Relaxed structures from a DFT study of F on O's site in a stack of amorphous Al2O3 between Ru(0001) electrodes

They can include metastable forms and reference structures, such as a clean host or a free molecule. Learned potentials proposed many of the starting structures, and made any amorphous part.

A periodic cell (Al56FO83Ru75), relaxed in r2SCAN:
215
Lattice="9.7515 0 0 0.3751 9.7442 0 0.039 -0.5959 27.3026" pbc="T T T"
Ru 3.355 0.395 0.018
Ru 8.588 1.685 0.005
Ru 1.448 2.345 0.033
Ru 4.028 2.943 0.012
Ru 9.367 4.253 0.002
Ru 2.158 4.978 0.041
Ru 0.349 6.824 0.019
Ru 5.537 8.192 0.036
Ru 5.966 1.019 0.052
Ru 8.196 3.189 2.037
Ru 6.334 5.152 2.021
Ru 7.085 7.742 2.04
Ru 2.569 9.05 2.041
Ru 7.466 0.589 2.067
Ru 0.319 1.233 2.055
Ru 2.953 1.903 2.107
Ru 5.567 2.567 2.073
Ru 1.048 3.832 2.124
Ru 3.696 4.481 2.089
Ru 8.957 5.794 2.07
Ru 1.825 6.455 2.07
Ru 4.438 7.074 2.068
Ru 9.709 8.385 2.051
Ru 5.199 9.684 2.065
Ru 3.318 0.382 4.205
Ru 5.956 1.045 4.202
Ru 8.583 1.684 4.204
Ru 1.46 2.32 4.234
Ru 4.081 2.981 4.216
Ru 6.703 3.637 4.192
Ru 9.317 4.285 4.219
Ru 2.205 4.928 4.221
Ru 4.839 5.583 4.202
Ru 7.45 6.228 4.208
Ru 0.311 6.878 4.209
Ru 2.955 7.548 4.196
Ru 5.579 8.173 4.203
Ru 8.216 8.825 4.199
Ru 1.081 9.468 4.211
Ru 4.816 -0.048 6.311
Ru 7.441 0.594 6.321
Ru 5.601 2.544 6.334
Ru 6.329 5.141 6.331
Ru 1.813 6.458 6.327
Ru 0.328 1.245 6.376
Ru 2.955 1.89 6.387
Ru 8.209 3.202 6.361
Ru 1.065 3.844 6.38
Ru 3.7 4.503 6.355
Ru 8.955 5.797 6.353
Ru 4.449 7.082 6.358
Ru 7.071 7.73 6.364
Ru 9.702 8.39 6.366
Ru 2.572 9.056 6.361
Ru 3.341 0.36 8.436
Ru 5.9 0.993 8.379
Ru 8.61 1.667 8.386
Ru 4.086 3.01 8.391
Ru 6.671 3.633 8.388
Ru 9.35 4.301 8.449
Ru 2.229 4.952 8.42
Ru 4.826 5.619 8.4
Ru 7.468 6.245 8.429
Ru 0.324 6.884 8.436
Ru 2.916 7.495 8.397
Ru 5.552 8.188 8.425
Ru 8.252 8.806 8.399
Ru 1.077 9.457 8.412
Ru 1.437 2.306 8.46
O 4.813 -0.056 9.947
O 6.249 3.423 10.281
F 8.074 1.363 10.537
Al 2.731 4.004 10.682
Al 7.858 7.198 10.817
Al 9.581 2.434 10.878
O 1.631 2.513 11.04
O 8.938 4.12 11.139
Al 7.128 4.405 11.38
O 7.345 8.805 11.371
Al 5.275 -0.071 11.673
O 6.61 6.106 11.66
O 4.043 3.66 11.909
O 1.888 5.022 11.978
Al 7.87 0.454 12.137
Al 9.919 5.142 12.22
O 9.102 6.714 12.178
O 3.937 1.057 12.442
O 6.309 1.163 12.503
O 9.285 1.633 12.491
Al 2.32 1.75 12.462
Al 5.317 2.637 12.796
O 4.967 8.437 12.784
O 6.921 3.605 12.943
Al 5.7 6.821 13.02
O 1.677 0.279 13.214
Al 3.132 4.546 13.259
O 8.978 9.17 13.413
O 4.277 5.945 13.496
Al 3.718 9.437 13.697
O 2.361 2.891 13.782
O 9.477 4.437 13.825
Al 8.747 7.496 13.769
Al 9.791 0.615 13.974
O 7.042 7.149 14.247
Al 8.103 3.313 14.272
O 4.833 3.222 14.44
O 2.356 5.2 14.775
O 10.009 6.956 14.922
O 8.553 1.681 14.973
O 3.299 8.172 14.964
O 3.715 0.735 15.201
Al 0.65 5.184 15.169
Al 3.619 6.398 15.205
Al 3.327 2.499 15.253
O 0.54 -0.134 15.561
O 7.307 4.078 15.658
Al 5.518 4.167 15.932
O 5.245 5.963 15.866
Al 6.635 7.318 16.022
Al 1.193 7.913 16.119
Al 7.763 0.722 16.395
O 1.875 2.322 16.415
O 7.946 8.671 16.409
Al 3.858 9.204 16.389
O 3.951 3.554 16.643
O 9.76 4.724 16.651
O 6.271 1.472 16.793
O 2.542 6.797 16.757
Al 0.896 0.987 16.873
O 5.311 8.362 16.907
Al 8.118 4.62 17.204
O 7.516 6.377 17.362
O 2.134 -0.18 17.596
O 9.069 1.223 17.7
O 0.451 8.036 17.733
Al 2.673 3.084 17.822
O 6.161 3.999 17.848
Al 8.512 7.703 18.128
Al 5.648 2.269 18.153
Al 2.958 6.254 18.355
O 4.7 6.355 18.621
Al 5.646 7.865 18.571
O 3.917 1.961 18.651
O 2.53 4.633 18.818
O 8.627 3.957 18.858
O 1.235 2.544 18.989
O 7.218 8.589 19.029
Al 1.535 8.763 18.996
Al 9.202 2.261 19.2
Al 5.593 4.987 19.201
O 6.619 1.675 19.604
O 2.53 7.426 19.581
O 9.036 6.808 19.773
O 4.9 8.909 19.751
Al 1.637 3.864 20.14
O 10.026 9.185 20.137
O 6.734 5.873 20.176
Al 6.124 0.013 20.274
Al 3.416 1.457 20.265
O 4.998 3.846 20.326
Al 8.502 5.15 20.257
O 2.233 0.149 20.467
Al 3.571 8.22 20.82
Al 6.24 2.868 20.945
O 9.406 1.838 21.027
O 2.673 2.86 21.145
Al 8.891 8.077 21.067
O 7.751 3.816 21.207
O 0.514 4.756 21.161
O 4.822 1.026 21.29
O 7.254 -0.426 21.577
Al 0.702 0.382 21.55
O 4.868 7.286 21.806
Al 6.292 6.213 21.862
O 7.961 6.772 22.281
O 2.583 8.06 22.312
Al 8.411 2.613 22.365
O 6.492 2.357 22.612
O 9.884 8.801 22.569
Al 2.645 2.721 22.883
O 1.643 1.271 23.008
Al 0.594 4.793 22.952
Al 5.03 0.937 23.066
O 5.955 5.054 23.143
Al 7.94 -0.162 23.338
Al 4.121 7.736 23.406
O 4.207 2.433 23.578
O 9.108 3.759 23.568
O 2.143 4.239 23.575
Al 1.447 7.765 23.645
O 3.778 -0.228 23.709
O 8.668 1.39 23.695
O 0.4 6.342 23.724
Al 5.653 3.447 23.892
O 6.285 0.212 23.978
Al 8.459 6.695 24.002
Al 2.277 0.4 24.446
O 2.964 6.758 24.368
O 5.63 7.426 24.356
O 8.273 8.3 24.654
Al 5.926 5.793 24.896
Al 8.561 2.672 25.004
Al 2.882 5.117 25.035
O 1.509 8.943 24.955
O 6.813 3.035 25.148
O 4.626 4.592 25.105
O 7.65 5.697 25.147
Al 6.548 8.725 25.206
O 2.822 1.344 25.81
Ru 1.122 8.852 27.212
Ru 6.73 3.012 27.263
Ru 4.827 4.942 27.291
Ru 7.543 5.66 27.279
Ru 3.002 6.945 27.297
Ru 8.272 8.269 27.278

A periodic cell (Al56FO83Ru75), relaxed in r2SCAN:
215
Lattice="9.7515 0 0 0.3751 9.7442 0 0.039 -0.5959 27.3026" pbc="T T T"
Ru 3.345 0.424 0.033
Ru 8.577 1.717 0.017
Ru 1.438 2.374 0.044
Ru 4.017 2.973 0.025
Ru 9.358 4.285 0.017
Ru 4.779 5.567 0
Ru 0.339 6.856 0.036
Ru 2.955 7.569 0.007
Ru 5.528 8.224 0.049
Ru 5.96 1.049 0.063
Ru 2.149 5.009 0.053
Ru 8.185 3.224 2.049
Ru 6.325 5.183 2.035
Ru 4.816 -0.028 2.078
Ru 7.453 0.622 2.08
Ru 0.312 1.265 2.065
Ru 2.943 1.936 2.123
Ru 5.559 2.599 2.084
Ru 1.04 3.863 2.135
Ru 3.688 4.514 2.101
Ru 8.946 5.826 2.085
Ru 1.816 6.487 2.085
Ru 4.429 7.107 2.081
Ru 7.076 7.774 2.054
Ru 9.702 8.418 2.066
Ru 2.559 9.082 2.054
Ru 3.31 0.415 4.221
Ru 5.947 1.079 4.22
Ru 8.574 1.719 4.209
Ru 4.071 3.016 4.23
Ru 6.693 3.671 4.21
Ru 9.309 4.321 4.234
Ru 2.196 4.961 4.236
Ru 4.831 5.616 4.216
Ru 7.439 6.264 4.225
Ru 0.3 6.915 4.223
Ru 2.945 7.584 4.207
Ru 5.571 8.208 4.217
Ru 8.208 8.862 4.21
Ru 1.072 9.509 4.233
Ru 1.45 2.354 4.252
Ru 4.81 -0.012 6.326
Ru 7.44 0.645 6.337
Ru 6.319 5.175 6.346
Ru 1.804 6.494 6.339
Ru 0.301 1.282 6.383
Ru 2.948 1.929 6.411
Ru 5.587 2.574 6.352
Ru 8.202 3.224 6.379
Ru 1.055 3.883 6.395
Ru 3.693 4.541 6.371
Ru 8.95 5.834 6.373
Ru 4.441 7.119 6.369
Ru 7.063 7.771 6.387
Ru 9.695 8.421 6.38
Ru 2.566 9.093 6.387
Ru 3.332 0.402 8.449
Ru 5.918 1.046 8.427
Ru 8.594 1.768 8.427
Ru 4.08 3.049 8.416
Ru 6.664 3.65 8.405
Ru 2.214 4.99 8.43
Ru 4.818 5.663 8.414
Ru 7.459 6.294 8.436
Ru 0.32 6.921 8.447
Ru 2.912 7.528 8.408
Ru 5.545 8.213 8.441
Ru 8.225 8.85 8.408
Ru 1.077 9.49 8.421
Ru 1.442 2.338 8.463
Ru 9.322 4.335 8.471
O 4.788 -0.046 9.938
O 6.21 3.405 10.292
Al 2.653 3.987 10.672
F 9.073 0.436 10.79
Al 7.821 7.187 10.833
Al 9.493 2.381 10.917
O 1.54 2.489 11.055
O 8.908 4.146 11.106
Al 7.103 4.408 11.368
O 7.267 8.756 11.421
O 6.572 6.099 11.644
Al 5.24 -0.09 11.665
O 3.96 3.609 11.893
O 1.852 5.025 11.963
Al 7.869 0.386 12.127
Al 9.883 5.148 12.209
O 9.077 6.728 12.175
O 6.316 1.204 12.315
O 3.916 1.033 12.454
Al 2.332 1.791 12.46
O 9.008 1.875 12.656
Al 5.306 2.644 12.75
O 4.914 8.427 12.784
O 6.858 3.641 12.929
Al 5.676 6.819 13.014
O 1.6 0.35 13.198
Al 3.088 4.55 13.248
O 8.972 9.182 13.433
O 4.262 5.919 13.481
Al 3.65 9.432 13.686
O 2.338 2.905 13.799
O 9.461 4.443 13.805
Al 8.734 7.5 13.775
Al 9.74 0.649 14.026
Al 8.136 3.203 14.152
O 7.024 7.158 14.236
O 4.831 3.163 14.419
O 2.33 5.211 14.766
O 9.992 6.949 14.921
O 3.246 8.152 14.947
O 8.549 1.64 15.07
O 3.676 0.71 15.189
Al 0.621 5.172 15.156
Al 3.613 6.378 15.202
Al 3.321 2.481 15.251
O 0.552 -0.152 15.569
O 7.33 4.007 15.596
O 5.249 5.93 15.839
Al 5.543 4.124 15.88
Al 6.627 7.283 16.016
Al 1.202 7.892 16.11
O 1.874 2.305 16.424
O 7.94 8.637 16.425
Al 3.835 9.179 16.378
Al 7.751 0.689 16.45
O 3.963 3.535 16.627
O 9.767 4.709 16.651
O 6.246 1.418 16.828
O 2.563 6.789 16.763
Al 0.891 0.972 16.882
O 5.294 8.338 16.883
Al 8.112 4.566 17.161
O 7.515 6.335 17.346
O 2.131 -0.198 17.605
O 9.076 1.181 17.742
O 0.452 7.998 17.727
Al 2.681 3.077 17.818
O 6.185 3.981 17.814
Al 8.507 7.665 18.115
Al 5.642 2.266 18.163
Al 2.977 6.245 18.359
O 4.72 6.35 18.616
Al 5.636 7.876 18.555
O 3.912 1.955 18.654
O 8.625 3.933 18.848
O 2.543 4.626 18.816
O 1.243 2.541 19.002
O 7.217 8.566 19.026
Al 1.526 8.731 18.985
Al 9.214 2.249 19.214
Al 5.629 4.981 19.168
O 6.625 1.662 19.61
O 2.544 7.417 19.586
O 4.901 8.913 19.744
O 9.04 6.793 19.775
Al 1.653 3.862 20.142
O 10.043 9.161 20.149
Al 8.51 5.13 20.239
O 6.746 5.856 20.182
Al 6.129 0.004 20.273
Al 3.421 1.458 20.27
O 5.023 3.828 20.28
O 2.245 0.15 20.488
Al 3.574 8.23 20.824
Al 6.255 2.863 20.94
O 9.413 1.821 21.039
Al 8.895 8.066 21.068
O 2.692 2.868 21.154
O 7.768 3.805 21.209
O 0.524 4.749 21.163
O 4.825 1.017 21.297
O 7.263 -0.43 21.576
Al 0.713 0.369 21.555
O 4.877 7.3 21.814
Al 6.298 6.217 21.858
O 7.959 6.78 22.294
O 2.587 8.063 22.322
Al 8.421 2.607 22.372
O 6.492 2.364 22.616
O 9.887 8.8 22.582
Al 2.647 2.725 22.89
O 1.644 1.277 23.02
Al 0.595 4.797 22.954
Al 5.028 0.94 23.069
O 5.952 5.06 23.144
Al 7.943 -0.162 23.339
Al 4.122 7.745 23.414
O 4.209 2.437 23.589
O 9.112 3.76 23.576
O 2.145 4.244 23.584
O 3.778 -0.221 23.727
O 8.664 1.392 23.709
O 0.402 6.344 23.733
Al 1.448 7.771 23.655
Al 5.655 3.451 23.892
O 6.286 0.213 23.975
Al 8.462 6.703 24.012
O 2.963 6.767 24.38
O 5.623 7.433 24.378
Al 2.276 0.41 24.459
O 8.274 8.308 24.668
Al 5.927 5.796 24.892
Al 8.558 2.68 25.01
Al 2.881 5.126 25.041
O 1.509 8.951 24.969
O 4.625 4.603 25.116
O 6.811 3.051 25.157
O 7.648 5.709 25.158
Al 6.548 8.736 25.213
O 2.813 1.361 25.825
Ru 1.116 8.881 27.225
Ru 6.723 3.041 27.273
Ru 7.534 5.69 27.29
Ru 8.263 8.297 27.289
